Relaxed structures from a DFT study of interstitial H in amorphous In-Zn oxide (In:Zn = 5:1)

They can include metastable forms and reference structures, such as a clean host or a free molecule. Learned potentials proposed many of the starting structures, and made any amorphous part.

A periodic cell (HIn60O102Zn12, charge -1), relaxed in r2SCAN:
175
Lattice="13.3101 0 0 0 13.3101 0 0 0 13.3101" pbc="T T T"
O 1.917 4.7 0.011
In 2.751 8.722 0.133
O 11.297 9.047 0.078
O 11.9 12.566 0.182
In 12.922 10.42 0.371
O 9.236 11.279 0.374
O 6.705 0.374 0.512
In 9.791 2.425 0.457
In 5.637 2.269 0.565
Zn 11.338 6.951 0.613
O 2.918 12.68 0.562
In 7.906 5.103 0.813
O 3.53 2.281 0.886
O 0.246 1.851 0.979
In 13.278 3.911 1.054
In 3.616 5.548 1.162
O 8.103 8.836 1.181
In 6.076 9.614 1.244
O 7.663 3.075 1.314
O 1.34 9.939 1.438
In 2.046 1.001 1.498
O 4.027 9.578 1.656
O 9.45 6.114 1.837
In 9.963 9.774 1.771
In 8.056 12.782 1.823
O 11.194 3.421 1.861
O 9.852 0.926 1.961
O 6.613 6.068 2.111
O 2.521 7.238 2.068
In 2.986 11.311 2.091
In 11.337 12.691 2.179
O 12.019 10.678 2.273
O 12.043 6.68 2.449
O 6.672 11.306 2.373
O 5.414 1.868 2.734
O 0.911 4.621 2.765
In 8.012 7.513 2.784
O 1.263 12.334 2.821
O 9.573 11.628 2.855
O 4.135 4.869 3.051
In 0.76 6.707 3.087
In 10.717 5.012 3.179
O 5.976 8.653 3.209
In 7.467 2.623 3.354
O 2.031 1.819 3.495
In 3.829 8.225 3.453
In 0.431 10.359 3.489
O 7.571 0.564 3.713
In 10.86 2.082 3.727
In 3.877 2.946 3.689
O 4.226 11.867 3.731
O 12.141 0.402 3.795
H 9.598 11.612 3.903
In 5.933 5.583 3.998
In 5.419 0.232 4.071
O 9.252 3.459 4.097
In 11.092 8.074 4.073
O 13.197 8.454 4.228
O 2.416 9.639 4.231
In 6.214 10.541 4.241
In 0.811 0.113 4.533
In 0.773 3.458 4.487
O 12.034 3.753 4.527
O 6.262 3.687 4.679
O 7.602 6.8 4.707
O 1.889 6.583 4.867
O 10.669 6.104 4.954
O 4.7 6.956 5.038
O 9.678 11.729 5.24
O 13.094 11.495 5.255
O 4.55 1.665 5.442
O 10.106 1.101 5.492
O 2.673 3.704 5.459
O 6.334 12.303 5.501
In 3.305 11.204 5.61
In 8.256 13.276 5.72
Zn 6.213 8.039 5.84
O 7.382 9.666 5.801
O 4.857 9.788 5.804
O 2.339 13.009 5.831
O 0.504 1.849 5.891
In 1.485 8.313 5.894
In 11.406 12.683 5.874
O 10.175 8.478 5.992
Zn 9.282 2.981 6.132
In 3.357 5.599 6.108
Zn 11.745 5.011 6.307
In 8.977 6.581 6.29
In 2.605 1.685 6.415
O 7.723 1.811 6.649
In 5.893 2.861 6.644
In 9.233 10.228 6.583
O 1.915 10.156 6.843
O 5.047 4.713 7.14
O 8.194 4.67 7.112
Zn 13.233 10.472 7.076
O 10.886 3.394 7.204
O 13.099 8.296 7.179
In 6.108 10.889 7.271
Zn 12.392 2.025 7.39
O 0.021 5.087 7.411
O 7.18 7.342 7.446
O 2.662 6.959 7.512
O 11.296 10.765 7.527
O 8.062 11.892 7.468
O 4.278 11.89 7.619
O 12.058 0.139 7.654
O 10.529 6.373 7.78
In 11.132 8.427 7.99
O 3.159 1.597 8.332
In 6.528 5.563 8.435
In 0.62 6.78 8.481
Zn 7.849 1.415 8.621
O 5.892 1.771 8.647
O 9.212 9.34 8.574
In 9.71 4.614 8.656
In 2.524 10.872 8.715
In 4.53 0.137 8.977
O 0.17 2.277 9.038
Zn 13.016 4.097 9.127
O 0.395 10.954 9.057
In 11.929 12.088 9.236
In 3.611 7.647 9.345
In 7.458 8.363 9.321
O 4.085 9.676 9.326
O 6.7 10.333 9.285
O 9.174 0.267 9.388
O 1.641 8.348 9.447
In 8.677 11.432 9.426
O 8.645 2.938 9.659
O 8.319 5.811 9.83
O 5.681 7.221 9.821
In 1.807 1.455 9.932
O 12.019 8.411 9.936
O 2.708 12.623 9.923
O 11.17 3.849 9.976
O 5.805 4.496 10.116
Zn 4.99 2.765 10.169
O 0.12 5.639 10.228
In 10.303 1.822 10.462
O 10.612 10.941 10.595
O 3.142 6.146 10.742
In 0.445 9.366 10.679
O 5.492 12.703 10.679
O 11.648 0.207 10.816
O 3.264 2.597 10.876
In 5.126 10.604 10.907
In 7.586 3.974 11.148
O 8.516 8.692 11.225
In 10.61 8.834 11.354
O 8.144 11.846 11.382
Zn 8.541 6.761 11.586
In 5.047 5.964 11.652
In 7.105 0.298 11.779
O 1.314 0.7 11.826
O 6.354 2.28 11.757
In 11.207 4.788 11.799
In 1.299 6.098 11.848
O 0.368 11.036 11.892
O 3.267 10.301 12.01
In 2.239 12.117 11.963
O 10.412 6.757 12.115
In 10.17 12.384 12.12
O 9.207 1.019 12.233
O 11.487 2.62 12.372
O 7.083 5.802 12.352
O 1.003 8.103 12.401
In 12.752 0.963 12.523
O 6.157 9.922 12.543
Zn 8.04 10.183 12.488
Zn 3.121 3.301 12.59
O 9.222 4.133 12.58
O 4.831 4.335 13.158
O 12.609 5.472 13.152
O 4.185 7.167 13.212

A periodic cell (HIn60O102Zn12, charge -1), relaxed in HSE06:
175
Lattice="13.3101 0 0 0 13.3101 0 0 0 13.3101" pbc="T T T"
O 1.949 4.733 0.015
O 11.347 9.053 0.048
In 2.757 8.746 0.125
O 11.903 12.594 0.177
In 12.934 10.454 0.373
O 9.271 11.244 0.367
O 6.726 0.363 0.513
In 9.78 2.415 0.471
Zn 11.535 7.015 0.532
In 5.662 2.249 0.568
O 2.813 12.683 0.571
O 3.585 2.237 0.781
In 7.836 5.094 0.841
O 0.299 1.907 0.896
In 13.287 3.938 1.059
In 3.642 5.572 1.168
O 8.092 8.852 1.248
O 7.622 3.074 1.342
In 6.078 9.654 1.263
O 1.337 9.926 1.428
In 2.075 1.066 1.464
O 4.024 9.604 1.655
In 9.978 9.758 1.781
In 8.056 12.785 1.842
O 11.196 3.414 1.857
O 9.33 6.043 1.946
O 9.835 0.921 1.96
O 6.525 6.087 2.108
O 2.536 7.226 2.118
In 2.967 11.321 2.087
In 11.325 12.695 2.169
O 12.024 10.699 2.254
O 12.064 6.646 2.404
O 6.678 11.32 2.399
O 5.387 1.842 2.746
O 0.9 4.614 2.775
In 7.956 7.489 2.788
O 9.577 11.627 2.85
O 1.262 12.261 2.883
O 4.121 4.834 3.043
In 0.767 6.692 3.111
In 10.709 5.003 3.163
O 5.955 8.682 3.222
In 7.46 2.611 3.371
In 3.838 8.254 3.441
O 2.047 1.822 3.459
In 0.414 10.35 3.491
O 12.164 0.429 3.732
O 7.559 0.565 3.722
In 10.871 2.074 3.741
In 3.889 2.937 3.723
O 4.226 11.857 3.728
H 9.597 11.61 3.887
In 5.896 5.576 3.999
In 11.073 8.065 4.049
In 5.408 0.222 4.081
O 9.256 3.415 4.104
O 13.178 8.448 4.206
O 2.406 9.605 4.255
In 6.213 10.55 4.256
In 0.792 0.092 4.532
In 0.778 3.441 4.479
O 12.042 3.745 4.519
O 6.255 3.687 4.67
O 7.567 6.797 4.713
O 10.659 6.104 4.928
O 1.811 6.543 4.932
O 4.666 6.949 5.023
O 9.665 11.714 5.239
O 13.07 11.504 5.265
O 10.125 1.062 5.491
O 4.554 1.666 5.452
O 2.668 3.692 5.466
O 6.339 12.31 5.502
In 3.3 11.194 5.607
In 8.261 13.271 5.717
Zn 6.202 8.036 5.838
O 7.372 9.674 5.81
O 4.862 9.806 5.813
O 2.353 13.006 5.788
O 0.52 1.83 5.869
In 1.471 8.321 5.879
In 11.384 12.638 5.921
O 10.17 8.474 5.984
Zn 9.293 2.963 6.136
In 3.345 5.594 6.114
Zn 11.739 5.006 6.296
In 8.968 6.577 6.278
In 2.606 1.662 6.406
O 7.72 1.809 6.641
In 5.895 2.865 6.64
In 9.224 10.216 6.58
O 1.922 10.154 6.848
O 5.062 4.715 7.132
O 8.197 4.682 7.128
Zn 13.236 10.468 7.096
O 10.883 3.392 7.211
O 13.105 8.304 7.184
In 6.116 10.906 7.268
Zn 12.407 2.011 7.4
O 0.003 5.107 7.408
O 2.696 6.951 7.526
O 7.183 7.342 7.452
O 11.291 10.774 7.526
O 8.07 11.89 7.465
O 4.287 11.883 7.627
O 12.042 0.129 7.676
O 10.504 6.379 7.767
In 11.128 8.413 7.977
O 3.138 1.548 8.317
In 6.542 5.568 8.44
In 0.668 6.779 8.449
Zn 7.831 1.44 8.622
O 5.867 1.771 8.634
O 9.213 9.344 8.567
In 9.718 4.619 8.658
In 2.531 10.858 8.72
In 4.524 0.124 8.982
O 0.188 2.31 9.024
Zn 13.004 4.127 9.133
O 0.4 10.954 9.066
In 7.456 8.386 9.308
O 6.699 10.343 9.278
In 11.938 12.077 9.251
O 9.121 0.275 9.418
In 3.63 7.659 9.35
O 1.657 8.361 9.431
O 4.078 9.683 9.383
In 8.667 11.448 9.426
O 8.655 2.943 9.673
O 8.335 5.784 9.85
O 5.705 7.234 9.818
In 1.809 1.479 9.919
O 11.999 8.435 9.929
O 2.726 12.599 9.925
O 11.162 3.878 10.001
O 5.824 4.511 10.12
Zn 4.999 2.783 10.163
O 0.222 5.661 10.186
In 10.273 1.813 10.482
O 10.601 10.954 10.59
O 3.196 6.166 10.74
In 0.442 9.333 10.672
O 5.508 12.711 10.675
O 11.623 0.209 10.809
O 3.258 2.625 10.845
In 5.126 10.628 10.932
In 7.589 3.983 11.152
O 8.528 8.688 11.216
In 10.608 8.848 11.347
O 8.147 11.846 11.386
Zn 8.565 6.758 11.586
In 5.074 5.991 11.666
In 7.114 0.296 11.782
O 1.269 0.673 11.755
O 6.372 2.28 11.764
In 11.146 4.763 11.842
In 1.359 6.09 11.821
O 0.377 10.997 11.885
In 2.214 12.117 11.947
O 10.436 6.759 12.13
O 3.289 10.343 12.055
In 10.167 12.381 12.123
O 9.201 1.004 12.252
O 11.441 2.598 12.366
O 7.098 5.814 12.363
O 1.039 8.078 12.381
In 12.742 0.979 12.502
Zn 8.043 10.182 12.481
Zn 3.161 3.35 12.562
O 9.19 4.119 12.619
O 6.161 9.943 12.564
O 12.633 5.434 13.098
O 4.851 4.371 13.159
O 4.171 7.186 13.215

A periodic cell (In60O102Zn12), relaxed in r2SCAN:
174
Lattice="13.3101 0 0 0 13.3101 0 0 0 13.3101" pbc="T T T"
O 1.825 4.599 0.005
O 12.012 12.495 0.049
O 12.559 5.576 0.14
In 2.79 8.748 0.088
In 12.981 10.382 0.266
O 6.699 0.474 0.41
O 11.701 8.649 0.38
In 5.641 2.337 0.532
In 9.865 2.509 0.528
O 2.929 12.692 0.565
In 8.073 5.181 0.789
O 0.126 1.72 1.105
O 3.454 2.309 1.072
In 13.174 3.819 1.101
Zn 11.415 6.833 1.083
In 3.47 5.484 1.187
In 6.197 9.791 1.173
O 7.741 3.158 1.326
O 1.36 9.92 1.328
O 9.583 11.871 1.323
O 8.305 8.964 1.406
In 10.137 9.873 1.358
In 1.957 0.918 1.518
O 4.137 9.585 1.55
In 8.007 13.065 1.824
O 11.155 3.543 2.024
O 9.547 6.242 1.977
In 11.359 12.776 2.037
O 9.89 1.08 2.089
O 6.685 6.058 2.065
In 3.005 11.281 2.071
O 2.53 7.212 2.206
O 11.946 10.693 2.24
O 6.76 11.439 2.336
O 5.503 1.957 2.687
O 0.954 4.595 2.767
In 7.935 7.552 2.831
O 1.222 12.338 2.761
O 4.113 4.837 3.037
O 12.043 6.692 3.048
O 6.067 8.754 3.113
In 0.869 6.657 3.334
In 7.504 2.753 3.353
In 10.685 5.062 3.438
In 3.899 8.36 3.365
In 0.432 10.333 3.407
O 1.985 1.74 3.532
In 3.794 2.88 3.497
O 7.588 0.684 3.702
O 4.288 11.956 3.652
O 12.102 0.373 3.767
In 10.857 2.103 3.769
In 5.911 5.574 3.918
O 2.539 9.921 3.854
In 5.453 0.294 3.996
O 9.271 3.538 4.204
In 6.237 10.621 4.171
O 0.195 8.513 4.354
In 0.778 0.071 4.518
In 0.831 3.424 4.483
O 12.091 3.702 4.623
O 6.315 3.748 4.707
O 7.57 6.801 4.71
O 4.657 6.978 4.856
O 9.591 11.756 4.887
In 11.768 7.718 5.102
O 13.059 11.476 5.143
O 4.522 1.637 5.348
O 1.581 6.353 5.312
O 2.734 3.647 5.42
O 10.708 5.909 5.408
In 3.246 11.15 5.442
O 6.351 12.357 5.446
O 10.094 1.135 5.513
In 8.276 0.015 5.648
O 4.832 9.822 5.685
In 11.317 12.633 5.665
Zn 6.075 8.064 5.83
O 7.312 9.687 5.765
O 0.517 1.818 5.899
O 10.002 8.437 5.917
O 2.262 12.9 5.89
In 3.433 5.554 6.04
Zn 9.228 3.04 6.196
In 9.194 10.337 6.343
In 2.62 1.618 6.363
Zn 11.873 4.618 6.391
In 8.89 6.624 6.353
O 7.669 1.843 6.623
In 5.803 2.832 6.569
In 1.529 7.965 6.689
O 1.882 10.041 6.738
Zn 13.194 10.445 6.843
O 12.707 8.205 7.019
O 5.062 4.683 7.124
O 8.306 4.743 7.132
In 6.13 10.978 7.159
O 3.359 7.16 7.347
O 11.245 10.727 7.293
Zn 12.404 1.933 7.386
O 10.828 3.257 7.355
O 7.067 7.33 7.417
O 8.087 11.997 7.404
O 11.992 0.069 7.478
O 4.294 11.889 7.63
O 13.186 5.001 7.722
In 10.862 8.805 8.204
O 3.102 1.534 8.303
O 10.624 6.632 8.3
O 8.924 9.525 8.352
In 6.436 5.568 8.459
In 2.497 11.078 8.495
Zn 7.694 1.549 8.567
O 5.76 1.851 8.596
In 9.736 4.654 8.728
In 12.778 6.694 8.832
O 0.379 10.905 8.86
In 4.534 0.153 9.011
O 1.274 7.844 9.003
O 0.128 2.13 9.067
In 11.989 12.165 9.114
In 7.307 8.412 9.232
O 6.473 10.363 9.242
Zn 12.952 3.899 9.358
In 3.45 7.537 9.366
In 8.533 11.514 9.407
O 8.572 2.988 9.608
O 3.449 9.629 9.658
O 8.563 0.354 9.753
O 8.198 5.721 9.783
In 1.809 1.407 9.947
O 5.574 7.271 9.854
O 2.674 12.634 9.927
O 12.03 8.507 10.007
O 11.067 3.745 10.118
O 5.722 4.526 10.149
O 10.511 11.2 10.137
Zn 4.938 2.796 10.18
In 0.711 9.32 10.408
In 10.118 1.811 10.472
O 13.073 5.473 10.603
O 11.604 0.332 10.738
O 3.071 6.016 10.722
O 5.496 12.672 10.676
O 3.251 2.518 10.934
O 8.626 8.541 10.884
In 5.023 10.579 10.908
In 7.548 3.992 11.154
Zn 8.47 6.715 11.446
O 8.16 11.79 11.534
In 10.76 8.567 11.634
In 7.186 0.336 11.657
O 6.352 2.3 11.712
In 4.998 5.937 11.679
O 0.427 10.916 11.731
O 1.289 0.699 11.863
In 11.307 4.844 11.901
In 1.307 6.049 11.888
In 2.22 12.119 11.98
In 10.235 12.271 12.033
O 1.198 8.115 12.122
Zn 8.077 9.948 12.126
O 10.266 6.649 12.196
O 3.405 10.436 12.236
O 9.394 1.005 12.353
O 7.059 5.797 12.375
O 6.231 9.705 12.444
In 12.711 1.019 12.488
O 9.238 4.11 12.566
O 9.996 10.217 12.603
O 11.729 2.845 12.679
Zn 3.063 3.195 12.661
O 4.753 4.286 13.173
O 4.016 7.057 13.199
